Relaxed structures from a DFT study of SiH4 adsorbed on fluorinated rutile SnO2(110), with 4.7 terminal F and 4.7 bridging F per nm²

They can include metastable forms and reference structures, such as a clean host or a free molecule. Learned potentials proposed many of the starting structures, and made any amorphous part.

A slab (F24H4O84SiSn48), relaxed in r2SCAN+rVV10 with the first 78 atoms held:
161
Lattice="11.7086 0 0 4.0184 10.9974 0 0 0 31" pbc="T T F"
F 2.622 1.834 5.001
F 5.241 3.667 5.001
F 7.865 5.499 5.001
F 10.487 7.33 5.001
F 13.108 9.16 5.001
F 4.019 10.996 5
F 7.162 0.92 5.77
F 9.783 2.751 5.77
F 12.404 4.586 5.769
F 3.317 6.419 5.77
F 5.939 8.251 5.77
F 8.559 10.085 5.769
Sn 11.705 0.003 6.897
Sn 2.618 1.837 6.897
Sn 5.239 3.67 6.898
Sn 7.86 5.502 6.898
Sn 10.481 7.336 6.897
Sn 13.102 9.168 6.897
O 9.626 0.186 7.003
O 4.697 1.655 7.011
O 12.247 2.019 7.004
O 7.318 3.487 7.01
O 3.159 3.853 7.006
O 9.939 5.321 7.011
O 5.781 5.686 7.006
O 12.559 7.154 7.012
O 8.402 7.519 7.005
O 3.473 8.987 7.01
O 11.023 9.352 7.005
O 6.094 10.82 7.011
Sn 5.851 0.004 7.1
Sn 8.472 1.837 7.101
Sn 11.093 3.67 7.098
Sn 13.714 5.503 7.1
Sn 4.627 7.336 7.1
Sn 7.248 9.169 7.099
O 7.161 0.921 8.353
O 9.782 2.755 8.352
O 12.402 4.587 8.352
O 3.316 6.42 8.352
O 5.937 8.254 8.352
O 8.558 10.087 8.352
O 11.704 0.006 8.982
O 2.617 1.838 8.983
O 5.239 3.671 8.984
O 7.86 5.503 8.984
O 10.481 7.336 8.983
O 13.102 9.17 8.983
Sn 1.308 0.92 10.277
Sn 3.929 2.753 10.277
Sn 6.55 4.586 10.278
Sn 9.171 6.419 10.278
Sn 11.792 8.252 10.277
Sn 14.413 10.085 10.277
O 9.217 0.771 10.363
Sn 7.162 0.921 10.416
O 5.106 1.071 10.364
O 11.839 2.604 10.364
Sn 9.783 2.753 10.415
O 7.727 2.903 10.363
O 2.751 4.437 10.364
Sn 12.404 4.586 10.414
O 10.348 4.736 10.364
O 5.373 6.27 10.362
Sn 3.317 6.42 10.415
O 12.969 6.569 10.362
O 7.994 8.103 10.363
Sn 5.938 8.252 10.415
O 3.882 8.402 10.363
O 10.614 9.936 10.362
Sn 8.559 10.085 10.415
O 6.503 10.235 10.362
O 11.706 0.004 11.594
O 2.618 1.837 11.595
O 5.239 3.671 11.595
O 7.86 5.504 11.595
O 10.482 7.336 11.595
O 13.102 9.169 11.594
O 7.162 0.922 12.454
O 9.782 2.754 12.454
O 12.403 4.587 12.453
O 3.317 6.421 12.453
O 5.937 8.253 12.453
O 8.558 10.087 12.453
Sn 11.705 0.005 13.631
Sn 2.618 1.838 13.632
Sn 5.239 3.671 13.633
Sn 7.86 5.504 13.632
Sn 10.482 7.337 13.634
Sn 13.101 9.169 13.634
O 9.649 0.153 13.684
O 4.674 1.688 13.686
O 12.271 1.987 13.683
O 7.295 3.521 13.686
O 3.183 3.82 13.684
O 9.916 5.354 13.688
O 5.804 5.653 13.683
O 12.538 7.187 13.684
O 8.426 7.486 13.684
O 3.449 9.02 13.688
O 11.046 9.319 13.681
O 6.071 10.853 13.685
Sn 5.851 0.005 13.77
Sn 8.472 1.837 13.772
Sn 11.093 3.671 13.771
Sn 13.714 5.503 13.77
Sn 4.627 7.336 13.772
Sn 7.248 9.169 13.77
O 7.162 0.919 15.066
O 9.784 2.751 15.065
O 12.405 4.586 15.065
O 3.317 6.418 15.065
O 5.94 8.251 15.065
O 8.56 10.084 15.063
O 11.704 0.009 15.693
O 2.617 1.839 15.695
O 5.237 3.673 15.695
O 7.855 5.506 15.693
O 10.482 7.344 15.697
O 13.095 9.17 15.697
Sn 1.307 0.923 16.947
Sn 3.927 2.756 16.947
Sn 6.548 4.587 16.949
Sn 9.17 6.418 16.941
Sn 14.414 10.086 16.941
O 9.238 0.739 17.046
O 5.081 1.105 17.036
O 11.862 2.572 17.044
O 7.704 2.938 17.037
O 2.773 4.406 17.045
O 10.323 4.766 17.033
O 5.395 6.238 17.045
O 12.946 6.604 17.043
O 8.019 8.073 17.048
Sn 11.791 8.255 16.963
O 3.861 8.435 17.035
O 6.478 10.269 17.037
O 10.634 9.905 17.054
Sn 8.556 10.089 17.146
Sn 7.16 0.924 17.152
Sn 9.782 2.754 17.151
Sn 12.402 4.589 17.151
Sn 3.316 6.422 17.151
Sn 5.938 8.253 17.151
F 11.706 0.004 18.274
F 2.619 1.837 18.277
F 5.239 3.669 18.277
F 7.861 5.503 18.275
F 10.482 7.31 18.273
F 13.121 9.168 18.276
F 9.78 2.757 19.048
F 12.396 4.593 19.048
F 3.316 6.426 19.049
F 5.939 8.26 19.049
F 8.536 10.115 19.048
F 7.146 0.946 19.05
H 11.164 9.238 20.048
H 9.263 8.013 20.91
Si 10.319 8.996 21.247
H 9.726 10.271 21.7
H 11.189 8.431 22.307

A slab (F24H4O84SiSn48), relaxed in r2SCAN+rVV10 with the first 78 atoms held:
161
Lattice="11.7086 0 0 4.0184 10.9974 0 0 0 31" pbc="T T F"
F 2.622 1.834 5.001
F 5.241 3.667 5.001
F 7.865 5.499 5.001
F 10.487 7.33 5.001
F 13.108 9.16 5.001
F 4.019 10.996 5
F 7.162 0.92 5.77
F 9.783 2.751 5.77
F 12.404 4.586 5.769
F 3.317 6.419 5.77
F 5.939 8.251 5.77
F 8.559 10.085 5.769
Sn 11.705 0.003 6.897
Sn 2.618 1.837 6.897
Sn 5.239 3.67 6.898
Sn 7.86 5.502 6.898
Sn 10.481 7.336 6.897
Sn 13.102 9.168 6.897
O 9.626 0.186 7.003
O 4.697 1.655 7.011
O 12.247 2.019 7.004
O 7.318 3.487 7.01
O 3.159 3.853 7.006
O 9.939 5.321 7.011
O 5.781 5.686 7.006
O 12.559 7.154 7.012
O 8.402 7.519 7.005
O 3.473 8.987 7.01
O 11.023 9.352 7.005
O 6.094 10.82 7.011
Sn 5.851 0.004 7.1
Sn 8.472 1.837 7.101
Sn 11.093 3.67 7.098
Sn 13.714 5.503 7.1
Sn 4.627 7.336 7.1
Sn 7.248 9.169 7.099
O 7.161 0.921 8.353
O 9.782 2.755 8.352
O 12.402 4.587 8.352
O 3.316 6.42 8.352
O 5.937 8.254 8.352
O 8.558 10.087 8.352
O 11.704 0.006 8.982
O 2.617 1.838 8.983
O 5.239 3.671 8.984
O 7.86 5.503 8.984
O 10.481 7.336 8.983
O 13.102 9.17 8.983
Sn 1.308 0.92 10.277
Sn 3.929 2.753 10.277
Sn 6.55 4.586 10.278
Sn 9.171 6.419 10.278
Sn 11.792 8.252 10.277
Sn 14.413 10.085 10.277
O 9.217 0.771 10.363
Sn 7.162 0.921 10.416
O 5.106 1.071 10.364
O 11.839 2.604 10.364
Sn 9.783 2.753 10.415
O 7.727 2.903 10.363
O 2.751 4.437 10.364
Sn 12.404 4.586 10.414
O 10.348 4.736 10.364
O 5.373 6.27 10.362
Sn 3.317 6.42 10.415
O 12.969 6.569 10.362
O 7.994 8.103 10.363
Sn 5.938 8.252 10.415
O 3.882 8.402 10.363
O 10.614 9.936 10.362
Sn 8.559 10.085 10.415
O 6.503 10.235 10.362
O 11.706 0.004 11.594
O 2.618 1.837 11.595
O 5.239 3.671 11.595
O 7.86 5.504 11.595
O 10.482 7.336 11.595
O 13.102 9.169 11.594
O 7.163 0.92 12.454
O 9.783 2.753 12.454
O 12.405 4.586 12.453
O 3.317 6.419 12.453
O 5.938 8.251 12.453
O 8.56 10.084 12.453
Sn 11.707 0.005 13.634
Sn 2.618 1.836 13.634
Sn 5.24 3.67 13.631
Sn 7.861 5.503 13.633
Sn 10.482 7.335 13.632
Sn 13.103 9.168 13.631
O 9.65 0.153 13.688
O 4.674 1.688 13.684
O 12.271 1.986 13.684
O 7.296 3.521 13.683
O 3.184 3.819 13.688
O 9.916 5.353 13.684
O 5.805 5.652 13.686
O 12.538 7.186 13.683
O 8.426 7.485 13.686
O 3.45 9.02 13.684
O 11.047 9.318 13.685
O 6.072 10.851 13.681
Sn 5.851 0.004 13.77
Sn 8.473 1.837 13.772
Sn 11.094 3.67 13.77
Sn 13.715 5.503 13.771
Sn 4.627 7.336 13.771
Sn 7.248 9.168 13.77
O 7.159 0.923 15.065
O 9.783 2.755 15.066
O 12.403 4.587 15.065
O 3.315 6.422 15.065
O 5.937 8.255 15.066
O 8.558 10.086 15.063
O 0.004 0.003 15.697
O 2.617 1.829 15.697
O 5.244 3.667 15.693
O 7.862 5.5 15.695
O 10.483 7.334 15.695
O 13.104 9.165 15.693
Sn 3.93 2.755 16.941
Sn 6.551 4.586 16.949
Sn 9.172 6.417 16.947
Sn 11.793 8.251 16.947
Sn 14.412 10.085 16.942
O 9.238 0.738 17.036
Sn 1.309 0.918 16.963
O 5.081 1.1 17.049
O 11.862 2.569 17.043
O 7.704 2.935 17.045
O 2.776 4.407 17.033
O 10.327 4.767 17.045
O 5.396 6.235 17.038
O 12.946 6.601 17.044
O 8.018 8.068 17.036
O 3.861 8.434 17.046
O 10.639 9.902 17.037
Sn 8.562 10.082 17.146
O 6.484 10.266 17.053
Sn 7.161 0.92 17.152
Sn 9.784 2.752 17.152
Sn 12.406 4.584 17.151
Sn 3.317 6.42 17.151
Sn 5.939 8.249 17.152
F 11.688 0.005 18.276
F 2.618 1.863 18.273
F 5.239 3.67 18.275
F 7.861 5.504 18.277
F 10.481 7.336 18.277
F 13.103 9.169 18.275
F 7.161 0.913 19.049
F 9.783 2.749 19.049
F 12.411 4.581 19.048
F 3.32 6.417 19.048
F 8.581 10.054 19.048
F 5.953 8.229 19.05
H 5.952 10.931 20.049
H 3.834 1.157 20.914
Si 2.78 0.17 21.247
H 7.393 9.892 21.693
H 1.911 0.728 22.311

A slab (F24H4O84SiSn48), relaxed in r2SCAN+rVV10 with the first 78 atoms held:
161
Lattice="11.7086 0 0 4.0184 10.9974 0 0 0 31" pbc="T T F"
F 2.622 1.834 5.001
F 5.241 3.667 5.001
F 7.865 5.499 5.001
F 10.487 7.33 5.001
F 13.108 9.16 5.001
F 4.019 10.996 5
F 7.162 0.92 5.77
F 9.783 2.751 5.77
F 12.404 4.586 5.769
F 3.317 6.419 5.77
F 5.939 8.251 5.77
F 8.559 10.085 5.769
Sn 11.705 0.003 6.897
Sn 2.618 1.837 6.897
Sn 5.239 3.67 6.898
Sn 7.86 5.502 6.898
Sn 10.481 7.336 6.897
Sn 13.102 9.168 6.897
O 9.626 0.186 7.003
O 4.697 1.655 7.011
O 12.247 2.019 7.004
O 7.318 3.487 7.01
O 3.159 3.853 7.006
O 9.939 5.321 7.011
O 5.781 5.686 7.006
O 12.559 7.154 7.012
O 8.402 7.519 7.005
O 3.473 8.987 7.01
O 11.023 9.352 7.005
O 6.094 10.82 7.011
Sn 5.851 0.004 7.1
Sn 8.472 1.837 7.101
Sn 11.093 3.67 7.098
Sn 13.714 5.503 7.1
Sn 4.627 7.336 7.1
Sn 7.248 9.169 7.099
O 7.161 0.921 8.353
O 9.782 2.755 8.352
O 12.402 4.587 8.352
O 3.316 6.42 8.352
O 5.937 8.254 8.352
O 8.558 10.087 8.352
O 11.704 0.006 8.982
O 2.617 1.838 8.983
O 5.239 3.671 8.984
O 7.86 5.503 8.984
O 10.481 7.336 8.983
O 13.102 9.17 8.983
Sn 1.308 0.92 10.277
Sn 3.929 2.753 10.277
Sn 6.55 4.586 10.278
Sn 9.171 6.419 10.278
Sn 11.792 8.252 10.277
Sn 14.413 10.085 10.277
O 9.217 0.771 10.363
Sn 7.162 0.921 10.416
O 5.106 1.071 10.364
O 11.839 2.604 10.364
Sn 9.783 2.753 10.415
O 7.727 2.903 10.363
O 2.751 4.437 10.364
Sn 12.404 4.586 10.414
O 10.348 4.736 10.364
O 5.373 6.27 10.362
Sn 3.317 6.42 10.415
O 12.969 6.569 10.362
O 7.994 8.103 10.363
Sn 5.938 8.252 10.415
O 3.882 8.402 10.363
O 10.614 9.936 10.362
Sn 8.559 10.085 10.415
O 6.503 10.235 10.362
O 11.706 0.004 11.594
O 2.618 1.837 11.595
O 5.239 3.671 11.595
O 7.86 5.504 11.595
O 10.482 7.336 11.595
O 13.102 9.169 11.594
O 7.144 0.908 12.445
O 9.801 2.767 12.444
O 12.422 4.6 12.468
O 3.316 6.421 12.474
O 5.937 8.253 12.474
O 8.54 10.073 12.468
Sn 11.706 0.005 13.632
Sn 2.618 1.838 13.637
Sn 5.239 3.671 13.634
Sn 7.86 5.504 13.634
Sn 10.481 7.336 13.637
Sn 13.102 9.169 13.632
O 9.646 0.16 13.703
O 4.676 1.685 13.724
Sn 8.472 1.838 13.682
O 12.27 1.991 13.722
O 7.299 3.515 13.703
Sn 11.114 3.685 13.749
O 3.185 3.819 13.743
O 9.919 5.351 13.724
O 5.807 5.649 13.743
O 12.537 7.19 13.744
O 8.426 7.483 13.743
O 3.446 9.025 13.746
O 11.043 9.321 13.722
O 6.069 10.854 13.744
Sn 9.849 10.987 13.748
Sn 2.012 5.508 13.802
Sn 4.627 7.337 13.787
Sn 7.242 9.165 13.801
O 7.181 0.931 15.033
O 9.768 2.738 15.034
O 12.387 4.575 15.123
O 3.318 6.421 15.112
O 5.936 8.252 15.113
O 8.575 10.097 15.122
O 11.666 0.055 15.738
O 2.618 1.839 15.741
O 5.278 3.624 15.739
O 7.889 5.452 15.739
O 10.48 7.337 15.741
O 13.069 9.224 15.738
Sn 1.311 0.915 16.985
Sn 7.152 0.921 17.027
Sn 3.925 2.765 16.987
Sn 9.787 2.761 17.029
Sn 6.539 4.602 16.986
Sn 9.162 6.426 16.986
Sn 11.796 8.247 16.986
Sn 14.425 10.069 16.976
O 2.769 4.408 17.12
O 5.392 6.242 17.105
O 12.945 6.599 17.117
O 8.016 8.077 17.12
O 3.862 8.432 17.099
O 6.485 10.268 17.121
O 5.123 1.117 17.198
O 11.817 2.558 17.199
Sn 12.41 4.592 17.209
O 10.296 4.734 17.199
Sn 3.318 6.422 17.192
Sn 5.936 8.251 17.193
O 10.665 9.941 17.196
Sn 8.552 10.082 17.207
O 9.222 0.761 17.28
O 7.722 2.911 17.251
F 11.695 0.002 18.349
F 2.617 1.839 18.338
F 5.245 3.674 18.348
F 7.853 5.499 18.348
F 10.48 7.337 18.337
F 13.112 9.175 18.348
F 12.348 4.546 19.124
F 3.306 6.428 19.102
F 5.938 8.264 19.102
F 8.627 10.121 19.125
F 7.42 1.067 19.446
F 9.537 2.5 19.496
H 9.582 0.137 20.328
Si 8.758 1.344 20.314
H 10.691 9.524 20.51
H 11.338 9.268 20.777
H 8.333 1.916 21.591
